Relaxed point defects in CaMgSiO4 (Pnma)

Each is one defect in a periodic cell, named by the atoms that it adds and removes. Nearby atoms may have rearranged, and its site needn't be the most stable one. Unless it was free, the lattice is the bulk crystal's, which may come from another functional.

Cl in place of one O atom (Ca16ClMg16O63Si16, atomic moments summing to 0.5 μB), loosely relaxed in r2SCAN:
112
Lattice="0 -6.3659 -9.6292 0 6.3659 -9.6292 11.0906 -6.3659 0" pbc="T T T"
O 1.615 -0.313 -17.933
Si 0.872 -1.615 -17.279
Mg 5.552 -3.175 -16.849
Si 10.172 -4.757 -16.428
O 9.458 -6.074 -15.755
O 6.119 -4.776 -15.655
O 9.444 -3.458 -15.738
O 0.85 -1.587 -15.657
O 6.432 -1.596 -15.643
O 0.545 1.622 -15.644
O 3.923 -3.467 -15.547
Si 4.655 -4.778 -14.877
Ca 3.081 -1.64 -14.496
Mg 11.057 -6.356 -14.444
Mg 11.04 -3.148 -14.408
Ca 8.014 -4.776 -14.34
Si 6.46 -1.582 -14.025
O 7.154 -6.647 -13.372
O 7.199 -2.892 -13.36
O 7.191 -0.275 -13.36
O 10.49 -7.948 -13.258
O 4.707 -4.775 -13.262
O 10.229 -4.775 -13.218
O 5.002 -1.591 -13.242
O 1.599 -2.896 -13.115
O 1.613 -0.275 -13.145
Si 0.86 -1.576 -12.477
Ca 2.49 1.623 -12.168
Mg 5.62 -3.201 -12.066
Ca 8.576 -7.929 -11.958
Mg 5.541 -6.357 -12.047
Ca 2.47 -4.743 -12.043
Mg 5.595 0.021 -12.035
Ca 8.597 -1.622 -11.912
Si 10.209 -4.788 -11.597
O 9.351 -9.851 -10.994
O 0.43 -4.848 -10.963
O 9.48 -6.096 -10.925
O 6.209 -4.815 -10.853
O 9.48 -3.482 -10.923
O 0.788 -1.566 -10.863
O 6.397 -7.955 -10.822
O 4.12 -3.407 -10.78
O 6.425 -1.551 -10.819
O 3.936 0.342 -10.775
O 0.595 1.582 -10.845
O 6.129 1.628 -10.821
O 0.854 4.782 -10.825
O 3.955 -6.039 -10.714
O 3.921 2.941 -10.734
Si 4.745 -4.749 -10.061
Si 4.658 1.637 -10.07
Ca 3.159 -1.503 -9.85
Mg 10.899 -9.534 -9.744
Ca 3.071 -7.917 -9.729
Mg 0.032 -0.02 -9.625
Mg 0.013 3.178 -9.638
Ca 8.051 -4.775 -9.499
Ca 7.983 1.575 -9.498
Si 6.452 -7.958 -9.204
Si 6.443 -1.581 -9.202
Cl 2.007 -3.713 -9.101
O 7.177 -9.266 -8.527
O 7.217 -6.668 -8.536
O 7.177 -2.887 -8.541
O 7.157 -0.279 -8.503
O 4.685 1.606 -8.451
O 10.185 -11.126 -8.419
O 10.618 -8.044 -8.395
O 4.988 -7.942 -8.426
O 4.813 -4.791 -8.438
O 10.279 -4.798 -8.417
O 4.965 -1.584 -8.448
O 10.499 -1.598 -8.422
O 1.661 -0.305 -8.332
O 1.612 3.45 -8.319
Si 0.938 -1.541 -7.507
Ca 2.482 1.599 -7.322
Mg 5.618 -6.361 -7.223
Mg 5.529 -3.194 -7.244
Mg 5.531 -0.001 -7.227
Ca 8.635 -7.955 -7.116
Ca 8.593 -1.583 -7.112
Ca 2.529 -5.037 -7.043
Si 10.204 -4.768 -6.799
O 9.47 -3.45 -6.153
O 9.445 -6.061 -6.143
O 6.166 -4.758 -6.022
O 6.359 -1.595 -6.021
O 0.571 1.607 -6.009
O 3.932 -3.52 -5.869
O 0.726 -1.448 -5.902
O 3.916 0.285 -5.92
O 4.047 -6.152 -5.815
Si 4.737 -4.786 -5.203
Ca 3.042 -1.589 -4.929
Mg 11.046 -6.31 -4.754
Mg 11.072 -3.17 -4.824
Ca 8.024 -4.755 -4.727
Si 6.411 -1.587 -4.404
O 7.157 -2.885 -3.735
O 10.499 -7.924 -3.55
O 4.765 -4.762 -3.592
O 10.132 -4.775 -3.648
O 4.951 -1.584 -3.621
O 1.603 -2.876 -3.505
O 1.633 -0.254 -3.469
Si 0.891 -1.562 -2.815
Mg 5.56 -3.158 -2.404
Si 10.059 -4.818 -2.034
O 9.335 -6.097 -1.315
Mg 11.066 -6.351 -0.007

Cl in place of one O atom (Ca32ClMg32O127Si32, charge +1), loosely relaxed in r2SCAN:
224
Lattice="-11.0906 0 9.6292 11.0906 0 9.6292 0 12.7319 9.6292" pbc="T T T"
Si -1.073 1.591 2.79
O -1.622 0.283 3.546
Cl 0.959 1.591 3.704
Mg -0.158 3.333 4.947
Ca -3.13 1.591 5.014
O -0.887 1.592 6.034
O 4.635 1.59 5.951
O 1.555 3.496 6.149
O -0.604 4.872 6.094
O 1.638 6.102 6.126
Si 0.891 4.829 6.833
Ca 2.451 1.592 7.095
Mg 5.514 0.002 7.201
Mg 5.513 3.18 7.201
Ca -2.508 4.812 7.39
Si -0.897 1.592 7.665
Si -0.881 7.981 7.667
O -1.624 0.277 8.32
O -4.887 1.592 8.334
O -1.623 2.906 8.32
O -1.618 6.677 8.341
O 0.572 1.592 8.422
O 6.087 1.591 8.394
O -4.704 4.791 8.439
O 0.854 4.812 8.445
O 0.588 7.974 8.434
O 3.892 0.283 8.513
O 3.892 2.899 8.514
O 3.923 6.648 8.536
O -7.119 0.293 8.558
O -7.118 2.891 8.558
Si -6.312 1.592 9.15
Si 4.625 1.591 9.181
Ca 3.062 4.778 9.532
Mg 0.005 3.191 9.637
Mg 0.006 9.557 9.643
Ca 7.979 1.591 9.667
Mg 0.007 6.386 9.651
Ca -3.058 7.969 9.743
Ca -3.046 1.592 9.756
Si -4.646 4.793 10.057
Si 6.43 4.766 10.056
O -3.882 3.494 10.71
O 7.176 3.461 10.728
O -3.92 6.1 10.73
O -6.163 1.592 10.762
O -0.841 1.592 10.85
O 4.699 1.591 10.8
O 10.177 1.591 10.846
O -6.109 4.767 10.834
O -0.573 4.782 10.844
O 4.969 4.767 10.835
O 4.702 7.957 10.823
O -0.586 11.16 10.843
O 1.625 3.47 10.944
O -0.838 7.97 10.86
O -9.477 3.45 10.95
O 1.629 6.088 10.957
O 1.623 9.854 10.962
O 1.613 12.464 10.95
Ca -8.294 1.591 11.526
Si 0.893 4.778 11.616
Si 0.875 11.154 11.626
Ca 2.485 1.592 11.923
Ca 2.488 7.964 11.934
Mg 5.546 0 12.034
Mg 5.546 3.182 12.034
Mg -5.541 6.367 12.041
Mg 5.541 6.373 12.036
Mg -5.551 9.542 12.036
Mg 5.551 9.549 12.041
Mg -5.455 3.204 12.052
Ca -2.468 4.782 12.148
Ca 8.593 4.817 12.134
Ca -2.498 11.097 12.133
Si -0.882 1.592 12.47
Si -0.882 7.953 12.478
O -1.618 0.286 13.139
O -1.618 2.899 13.14
O -1.616 6.646 13.145
O -7.151 0.285 13.247
O 0.587 1.592 13.238
O 6.134 1.591 13.245
O -7.152 2.896 13.248
O 9.468 2.899 13.175
O -10.303 4.767 13.246
O 0.848 4.769 13.235
O 0.585 7.95 13.248
O -4.965 7.953 13.25
O 6.127 7.963 13.25
O -1.619 9.257 13.152
O 0.788 11.147 13.246
O 3.931 0.283 13.342
O -4.944 1.591 13.254
O 3.931 2.9 13.342
O -4.676 4.777 13.256
O 6.405 4.788 13.253
O -7.167 6.637 13.349
O 3.924 6.659 13.35
O -7.168 9.256 13.349
O 3.924 9.278 13.35
O -4.686 11.127 13.253
Si -6.447 1.59 13.958
Si 4.659 1.591 14.009
Si -6.434 7.947 14.018
Si 4.658 7.968 14.018
Ca -8.047 4.747 14.313
Ca 3.062 4.779 14.329
Ca 3.044 11.167 14.313
Mg 0.012 0.004 14.447
Mg 0.012 3.18 14.447
Mg 0.006 6.352 14.451
Mg 0.004 9.5 14.471
Ca -3.049 1.592 14.568
Ca -3.058 7.939 14.562
Ca 8.033 7.976 14.562
Mg -0.158 12.581 14.576
Si -4.658 4.768 14.875
Si 6.443 4.804 14.872
Si -4.648 11.11 14.871
Si 6.433 11.148 14.875
O -3.934 3.458 15.548
O 7.189 3.503 15.543
O 7.173 6.105 15.549
O -3.917 9.809 15.549
O -3.901 12.412 15.542
O 4.713 1.591 15.629
O -6.137 4.766 15.626
O 4.972 4.788 15.635
O -3.929 6.073 15.552
O -6.391 7.951 15.637
O 4.7 7.964 15.637
O 7.163 9.843 15.551
O -6.118 11.126 15.635
O 4.954 11.148 15.625
O -0.823 1.592 15.667
O -0.569 4.762 15.664
O -0.839 7.929 15.677
O 10.252 7.986 15.677
O -0.604 11.042 15.723
O 1.639 3.46 15.766
O 1.633 6.074 15.758
O -9.458 9.841 15.759
O 1.638 9.812 15.755
O 1.555 12.419 15.778
Si 0.9 4.769 16.428
Si 0.891 11.086 16.462
Ca 2.493 7.946 16.748
Ca -8.598 7.97 16.749
Ca 2.501 1.592 16.751
Mg 5.561 3.211 16.827
Mg 5.545 6.385 16.848
Mg -5.546 9.53 16.847
Mg 5.536 9.558 16.85
Mg -5.529 12.704 16.827
Mg -5.555 6.358 16.851
Ca -2.489 4.769 16.957
Ca -2.508 11.103 17.019
Ca 8.602 11.146 16.957
Si -0.874 1.591 17.282
Si -0.881 7.934 17.296
O -1.612 0.285 17.948
O -1.613 2.898 17.948
O 0.862 4.769 18.05
O -1.613 6.626 17.966
O -1.618 9.237 17.97
O 9.477 9.289 17.966
O -10.229 11.146 18.05
O 0.587 1.591 18.077
O -4.711 4.76 18.068
O -4.962 7.947 18.061
O 0.588 7.94 18.064
O 6.129 7.969 18.06
O -4.704 11.125 18.067
O 0.854 11.103 18.074
O 6.38 11.155 18.068
O 3.93 6.656 18.165
O -7.16 9.261 18.165
O 3.923 9.269 18.164
Si -6.427 7.951 18.834
Si 4.663 7.966 18.833
Mg 0.001 3.212 19.234
Ca 3.076 4.795 19.153
Ca -8.015 11.121 19.153
Ca 3.062 11.137 19.161
Mg -11.089 12.702 19.234
Mg 0.006 6.358 19.272
Mg 0.007 9.529 19.28
Mg 0.004 12.725 19.266
Ca -3.057 7.946 19.373
Si -4.646 11.123 19.685
Si 6.43 11.148 19.685
O -3.882 12.422 20.338
O -3.924 6.074 20.354
O -3.919 9.816 20.358
O 7.167 9.84 20.354
O 7.176 12.452 20.357
O -0.586 4.755 20.473
O -0.838 7.945 20.489
O 4.702 7.959 20.451
O -6.108 11.149 20.462
O -0.573 11.134 20.473
O 4.969 11.148 20.464
O 1.623 6.059 20.592
O 1.629 9.828 20.586
O 1.625 12.446 20.573
Si 0.893 11.138 21.245
Si 0.875 4.76 21.255
Ca 2.488 7.951 21.562
Mg -5.454 12.712 21.681
Ca -2.467 11.133 21.777
Si -0.882 7.962 22.107
O -1.619 6.658 22.781
O -1.616 9.269 22.774
O 0.585 7.965 22.877
O -4.675 11.139 22.885
O 0.848 11.146 22.864
Ca 3.062 11.136 23.958
Mg 0.004 6.415 24.101
Mg 0.006 9.564 24.081
O -3.934 12.458 25.177
O -0.569 11.154 25.293
O 1.639 12.455 25.396
Si 0.9 11.147 26.057

Cl in place of one O atom (Ca16ClMg16O63Si16, charge +1), relaxed in HSE06:
112
Lattice="0 -6.3659 -9.6292 0 6.3659 -9.6292 11.0906 -6.3659 0" pbc="T T T"
O 1.617 -0.27 -17.928
Si 0.879 -1.581 -17.265
Mg 5.538 -3.187 -16.858
Si 10.024 -4.774 -16.46
O 9.472 -6.078 -15.705
O 9.472 -3.47 -15.705
O 6.112 -4.775 -15.642
O 0.791 -1.589 -15.647
O 6.429 -1.582 -15.639
Cl 0.953 1.591 -15.558
O 3.913 -3.464 -15.549
Si 4.637 -4.774 -14.884
Ca 3.044 -1.564 -14.582
Mg 10.932 -6.516 -14.304
Ca 7.942 -4.773 -14.254
Mg 10.933 -3.033 -14.304
Si 6.441 -1.567 -14.024
O 7.175 -6.682 -13.347
O 4.692 -4.774 -13.267
O 7.175 -2.867 -13.346
O 4.961 -1.58 -13.283
O 7.155 -0.265 -13.339
O 10.493 -8.055 -13.158
O 10.198 -4.773 -13.219
O 1.648 -2.915 -13.126
O 1.563 -0.311 -13.112
Si 0.898 -1.641 -12.431
Ca 2.446 1.592 -12.167
Mg 5.542 -6.392 -12.07
Ca 2.504 -4.774 -12.126
Mg 5.541 -3.157 -12.07
Mg 5.505 0.01 -12.067
Ca 8.57 -7.983 -11.882
Ca 8.57 -1.565 -11.882
Si 10.189 -4.774 -11.591
O 9.469 -9.84 -10.922
O 9.467 -6.088 -10.94
O 6.184 -4.775 -10.927
O 9.466 -3.46 -10.939
O 6.077 1.591 -10.864
O 6.374 -7.982 -10.825
O 0.582 -4.774 -10.811
O 0.873 -1.621 -10.819
O 6.374 -1.569 -10.825
O 0.567 1.592 -10.837
O 0.872 4.802 -10.819
O 3.962 -6.076 -10.698
O 3.962 -3.473 -10.698
O 3.885 0.288 -10.749
O 3.886 2.895 -10.749
Si 4.762 -4.774 -10.113
Si 4.619 1.591 -10.081
Ca 3.073 -7.979 -9.729
Ca 3.073 -1.57 -9.728
Mg 0 -3.164 -9.639
Mg 0.002 -0.003 -9.62
Ca 7.968 1.592 -9.594
Mg 0.002 3.185 -9.62
Mg 0 6.346 -9.639
Ca 8.031 -4.774 -9.522
Si 6.438 -7.977 -9.21
Si 6.438 -1.573 -9.21
O 7.204 -6.679 -8.564
O 7.205 -2.87 -8.563
O 7.169 -9.282 -8.537
O 4.912 -4.774 -8.504
O 7.17 -0.267 -8.538
O 4.677 1.592 -8.465
O 10.176 -11.14 -8.403
O 4.982 -7.956 -8.431
O 10.51 -7.974 -8.415
O 10.239 -4.774 -8.405
O 4.982 -1.593 -8.431
O 10.51 -1.576 -8.415
O 1.616 -2.913 -8.299
O 1.619 -0.301 -8.297
O 1.619 3.485 -8.298
Ca 2.795 -4.775 -7.728
Si 0.878 -1.602 -7.636
Ca 2.474 1.592 -7.331
Mg 5.625 -6.382 -7.218
Mg 5.626 -3.166 -7.218
Mg 5.538 0.003 -7.229
Ca 8.603 -7.93 -7.137
Ca 8.604 -1.619 -7.137
Si 10.195 -4.774 -6.789
O 9.462 -6.079 -6.121
O 9.462 -3.469 -6.12
O 3.937 -6.077 -6.014
O 6.14 -4.774 -6.008
O 3.938 -3.47 -6.014
O 0.79 -1.594 -6.018
O 6.43 -1.602 -6.01
O 0.571 1.592 -6.024
O 3.913 0.281 -5.919
Si 4.64 -4.774 -5.307
Ca 3.044 -1.619 -4.952
Mg 0.006 0.037 -4.796
Mg 0.006 3.147 -4.796
Ca 8.033 -4.774 -4.694
Si 6.441 -1.616 -4.394
O 4.623 -4.774 -3.687
O 7.155 -2.918 -3.709
O 4.962 -1.602 -3.654
O 10.256 -4.774 -3.575
O 10.493 -7.86 -3.529
O 1.562 -2.872 -3.484
O 1.648 -0.269 -3.496
Si 0.897 -1.543 -2.802
Mg 5.505 -3.194 -2.438
Si 10.209 -4.774 -1.96
O 9.469 -6.074 -1.292

Cl in place of one O atom (Ca16ClMg16O63Si16, atomic moments summing to 0.5 μB), loosely relaxed in HSE06:
112
Lattice="0 -6.3659 -9.6292 0 6.3659 -9.6292 11.0906 -6.3659 0" pbc="T T T"
O 1.653 -0.309 -17.934
Si 0.886 -1.595 -17.27
Mg 5.546 -3.191 -16.865
Si 9.514 -4.775 -16.682
O 9.504 -6.087 -15.706
O 9.504 -3.463 -15.705
O 0.815 -1.623 -15.654
O 6.101 -4.776 -15.633
O 3.903 -3.465 -15.552
O 6.431 -1.6 -15.644
Cl 1.27 1.59 -15.218
Si 4.626 -4.775 -14.886
Ca 3.028 -1.549 -14.582
Mg 10.969 -6.463 -14.372
Mg 10.969 -3.087 -14.371
Ca 7.968 -4.775 -14.24
Si 6.435 -1.579 -14.028
O 7.163 -6.674 -13.342
O 4.679 -4.775 -13.268
O 7.163 -2.877 -13.341
O 4.955 -1.587 -13.29
O 7.152 -0.275 -13.348
O 10.49 -8.023 -13.187
O 10.17 -4.775 -13.2
O 1.61 -2.944 -13.134
O 1.605 -0.359 -13.062
Si 0.879 -1.661 -12.431
Ca 2.429 1.591 -12.224
Mg 5.53 -6.387 -12.071
Ca 2.489 -4.775 -12.139
Mg 5.529 -3.163 -12.071
Mg 5.498 0.007 -12.077
Ca 8.579 -7.978 -11.897
Ca 8.579 -1.572 -11.898
Si 10.174 -4.775 -11.583
O 9.458 -9.841 -10.92
O 9.452 -6.089 -10.923
O 6.159 -4.775 -10.912
O 9.452 -3.461 -10.922
O 6.07 1.59 -10.874
O 6.36 -7.965 -10.839
O 0.579 -4.775 -10.842
O 0.836 -1.654 -10.816
O 6.36 -1.587 -10.839
O 3.88 0.287 -10.762
O 0.557 1.591 -10.841
O 3.88 2.894 -10.763
O 0.835 4.834 -10.816
O 3.943 -6.078 -10.717
O 3.942 -3.472 -10.718
Si 4.725 -4.775 -10.111
Si 4.609 1.59 -10.095
Ca 3.056 -7.98 -9.744
Ca 3.056 -1.571 -9.744
Mg 0.008 -6.356 -9.607
Mg 11.084 -6.377 -9.625
Mg 0.008 -3.195 -9.607
Mg 11.084 -3.174 -9.625
Ca 7.948 1.591 -9.59
Ca 8.019 -4.775 -9.521
Si 6.419 -7.963 -9.225
Si 6.42 -1.589 -9.225
O 7.155 -9.262 -8.566
O 7.182 -6.668 -8.567
O 7.183 -2.882 -8.567
O 7.156 -0.289 -8.567
O 4.848 -4.775 -8.501
O 4.674 1.591 -8.477
O 10.397 -11.142 -8.399
O 4.966 -7.954 -8.442
O 10.512 -7.972 -8.41
O 10.22 -4.775 -8.41
O 4.967 -1.596 -8.443
O 10.513 -1.58 -8.41
O 1.652 -2.877 -8.305
O 1.608 -0.282 -8.317
O 1.609 3.462 -8.317
Ca 2.705 -4.776 -7.662
Si 0.884 -1.591 -7.641
Ca 2.464 1.59 -7.332
Mg 5.612 -6.381 -7.228
Mg 5.613 -3.169 -7.228
Mg 5.547 0.005 -7.235
Ca 8.603 -7.945 -7.135
Ca 8.604 -1.606 -7.135
Si 10.18 -4.776 -6.795
O 9.447 -6.08 -6.127
O 9.448 -3.471 -6.127
O 3.993 -6.094 -6.006
O 6.17 -4.775 -6.028
O 3.994 -3.455 -6.007
O 0.813 -1.563 -6.025
O 6.431 -1.586 -6.015
O 0.555 1.59 -6.032
O 3.903 0.279 -5.922
Si 4.671 -4.775 -5.314
Ca 3.028 -1.637 -4.952
Mg 11.084 -6.34 -4.809
Mg 11.084 -3.21 -4.81
Ca 8.03 -4.775 -4.693
Si 6.435 -1.606 -4.399
O 4.654 -4.775 -3.693
O 7.152 -2.91 -3.718
O 4.955 -1.598 -3.66
O 10.49 -7.894 -3.558
O 10.223 -4.774 -3.581
O 1.61 -0.241 -3.504
O 1.606 -2.826 -3.432
Si 0.879 -1.524 -2.801
Mg 5.498 -3.192 -2.448
Si 10.196 -4.775 -1.963
O 9.458 -6.075 -1.291

Cl in place of one O atom (Ca16ClMg16O63Si16, charge -1), loosely relaxed in HSE06:
112
Lattice="0 -6.3659 -9.6292 0 6.3659 -9.6292 11.0906 -6.3659 0" pbc="T T T"
O 1.743 -0.4 -17.915
Si 0.912 -1.64 -17.263
Mg 5.534 -3.188 -16.884
Si 9.562 -4.776 -16.837
O 9.588 -6.075 -15.717
O 6.087 -4.776 -15.656
O 9.585 -3.474 -15.719
O 6.427 -1.614 -15.655
O 3.896 -3.465 -15.554
O 0.846 -1.663 -15.647
Cl 1.414 1.592 -15.006
Si 4.627 -4.776 -14.895
Ca 3.027 -1.552 -14.574
Mg 10.976 -6.455 -14.387
Ca 8.044 -4.775 -14.374
Mg 10.973 -3.095 -14.389
Si 6.443 -1.599 -14.039
O 7.178 -6.655 -13.362
O 7.177 -2.897 -13.361
O 7.153 -0.29 -13.354
O 4.677 -4.775 -13.278
O 4.962 -1.605 -13.299
O 10.487 -8.018 -13.184
O 10.171 -4.774 -13.187
O 1.586 -2.968 -13.139
O 1.631 -0.396 -13.024
Si 0.871 -1.685 -12.419
Ca 2.483 -4.775 -12.153
Ca 2.412 1.591 -12.234
Mg 5.538 -6.368 -12.082
Mg 5.539 -3.184 -12.082
Mg 5.488 0.001 -12.096
Ca 8.58 -7.986 -11.89
Ca 8.581 -1.564 -11.889
Si 10.16 -4.775 -11.578
O 9.466 -9.841 -10.865
O 6.336 -7.937 -10.856
O 9.439 -6.09 -10.915
O 0.59 -4.775 -10.85
O 6.136 -4.776 -10.891
O 9.439 -3.46 -10.914
O 6.337 -1.616 -10.856
O 6.048 1.59 -10.901
O 0.824 -1.679 -10.806
O 3.87 0.286 -10.783
O 0.543 1.591 -10.836
O 3.87 2.894 -10.783
O 0.822 4.86 -10.805
O 3.922 -6.078 -10.741
O 3.923 -3.473 -10.741
Si 4.688 -4.776 -10.109
Si 4.595 1.59 -10.114
Ca 3.047 -7.988 -9.766
Ca 3.047 -1.563 -9.766
Mg 11.069 -6.376 -9.622
Mg 11.069 -3.175 -9.622
Ca 7.898 1.59 -9.558
Mg 0.055 -6.325 -9.545
Ca 8.006 -4.775 -9.511
Mg 0.055 -3.225 -9.545
Si 6.382 -7.938 -9.24
Si 6.382 -1.614 -9.24
O 7.092 -9.246 -8.599
O 7.154 -6.657 -8.572
O 7.155 -2.894 -8.571
O 7.093 -0.306 -8.599
O 4.931 -7.934 -8.453
O 4.765 -4.776 -8.499
O 4.931 -1.618 -8.453
O 4.654 1.59 -8.495
O 10.538 -7.964 -8.398
O 10.19 -4.775 -8.409
O 10.539 -1.586 -8.397
O 1.743 -2.785 -8.286
O 1.593 -0.225 -8.332
O 1.592 3.406 -8.333
O 10.904 -11.14 -8.202
Ca 2.558 -4.776 -7.644
Si 0.911 -1.545 -7.633
Mg 5.533 0.002 -7.255
Ca 2.452 1.591 -7.314
Ca 8.61 -8.035 -7.153
Mg 5.579 -6.377 -7.237
Mg 5.58 -3.174 -7.237
Ca 8.61 -1.514 -7.152
Si 10.148 -4.775 -6.795
O 9.421 -6.088 -6.133
O 9.422 -3.462 -6.133
O 3.991 -6.109 -5.997
O 6.15 -4.776 -6.04
O 3.992 -3.442 -5.998
O 6.426 -1.573 -6.026
O 0.845 -1.523 -6.017
O 0.523 1.591 -6.026
O 3.894 0.279 -5.925
Si 4.651 -4.775 -5.322
Ca 3.027 -1.634 -4.945
Mg 11.06 -6.339 -4.808
Mg 11.06 -3.211 -4.809
Ca 8.007 -4.775 -4.704
Si 6.442 -1.587 -4.41
O 4.659 -4.776 -3.699
O 7.152 -2.895 -3.723
O 4.962 -1.58 -3.67
O 10.488 -7.899 -3.554
O 10.179 -4.774 -3.551
O 1.586 -0.216 -3.509
O 1.634 -2.788 -3.392
Si 0.872 -1.5 -2.789
Mg 5.488 -3.186 -2.467
Si 10.188 -4.774 -1.927
O 9.466 -6.073 -1.236

In in place of one Mg atom (Ca16InMg15O64Si16, charge +1), loosely relaxed in r2SCAN:
112
Lattice="0 -6.3659 -9.6292 0 6.3659 -9.6292 11.0906 -6.3659 0" pbc="T T T"
O 1.649 -0.318 -17.906
Si 0.93 -1.659 -17.234
Mg 5.545 -3.177 -16.848
Si 10.198 -4.769 -16.407
O 9.477 -6.091 -15.771
O 9.467 -3.466 -15.75
O 6.132 -4.773 -15.652
O 0.58 1.587 -15.662
O 0.873 -1.623 -15.633
O 6.386 -1.59 -15.636
O 3.925 -3.47 -15.54
Si 4.669 -4.774 -14.876
Ca 3.079 -1.595 -14.533
Mg 0.002 0.003 -14.434
Ca 8.021 -4.778 -14.333
Si 6.433 -1.592 -14.019
O 7.159 -6.648 -13.352
O 7.17 -2.902 -13.352
O 7.175 -0.287 -13.353
O 4.708 -4.774 -13.256
O 10.505 -7.956 -13.239
O 10.244 -4.768 -13.233
O 4.972 -1.594 -13.238
O 1.613 -2.901 -13.125
O 1.619 -0.286 -13.139
Si 0.881 -1.588 -12.467
Ca 2.522 -4.758 -12.189
Ca 2.495 1.58 -12.158
Mg 5.541 -6.367 -12.034
Mg 5.55 -3.184 -12.033
Ca 8.584 -1.619 -11.954
Mg 5.55 -0.004 -12.041
Ca 8.589 -7.926 -11.941
Si 10.208 -4.771 -11.613
O 9.44 -9.806 -10.938
O 9.465 -6.07 -10.942
O 0.558 -4.723 -10.882
O 9.492 -3.455 -10.934
O 6.384 -7.955 -10.816
O 6.116 -4.781 -10.825
O 0.832 -1.587 -10.848
O 6.409 -1.598 -10.823
O 0.588 1.58 -10.846
O 6.123 1.586 -10.837
O 0.86 4.752 -10.847
O 3.899 -6.077 -10.724
O 3.917 -3.467 -10.736
O 3.924 0.275 -10.734
O 3.922 2.886 -10.738
Si 4.647 -4.772 -10.058
Si 4.656 1.581 -10.064
Mg 11.072 -9.473 -9.653
Ca 3.121 -7.989 -9.745
Ca 3.065 -1.593 -9.741
Mg 0.001 0 -9.63
Mg 0.022 3.108 -9.611
Ca 8.028 -4.773 -9.521
Ca 7.971 1.622 -9.516
Si 6.437 -7.947 -9.198
Si 6.446 -1.594 -9.204
O 7.171 -9.252 -8.524
O 7.169 -6.642 -8.528
O 7.176 -2.9 -8.526
O 7.194 -0.289 -8.538
O 10.231 -11.119 -8.415
O 4.97 -7.952 -8.425
O 10.505 -7.947 -8.416
O 4.683 -4.768 -8.439
O 10.261 -4.782 -8.415
O 4.977 -1.586 -8.437
O 10.533 -1.645 -8.38
O 4.709 1.589 -8.446
O 1.6 -2.912 -8.329
O 1.628 -0.296 -8.32
O 1.652 3.439 -8.325
Si 0.886 -1.596 -7.649
Ca 2.509 -4.747 -7.307
Ca 2.504 1.56 -7.323
Mg 5.543 -6.362 -7.221
Mg 5.543 -3.182 -7.229
Mg 5.551 0.001 -7.228
Ca 8.599 -7.947 -7.103
Ca 8.57 -1.609 -7.073
Si 10.212 -4.779 -6.796
O 9.474 -6.08 -6.123
O 9.48 -3.467 -6.137
O 6.12 -4.772 -6.024
O 0.848 -1.6 -6.029
O 6.384 -1.592 -6.006
O 0.587 1.589 -6.023
O 3.918 -6.079 -5.909
O 3.922 -3.464 -5.91
O 3.934 0.282 -5.909
Si 4.66 -4.774 -5.243
Ca 3.071 -1.589 -4.928
Mg 0.002 -3.183 -4.815
Mg 0 -0.003 -4.828
Mg 0.002 3.183 -4.817
Ca 8.013 -4.772 -4.729
Si 6.424 -1.593 -4.386
O 7.168 -2.896 -3.722
O 10.512 -7.952 -3.599
O 4.707 -4.776 -3.626
O 10.22 -4.744 -3.632
O 4.96 -1.593 -3.61
O 1.627 -2.902 -3.511
O 1.615 -0.276 -3.489
Si 0.895 -1.599 -2.856
Mg 5.547 -3.19 -2.414
Si 10.161 -4.707 -2.031
O 9.446 -6.048 -1.355
In 0.002 -0.001 0.001
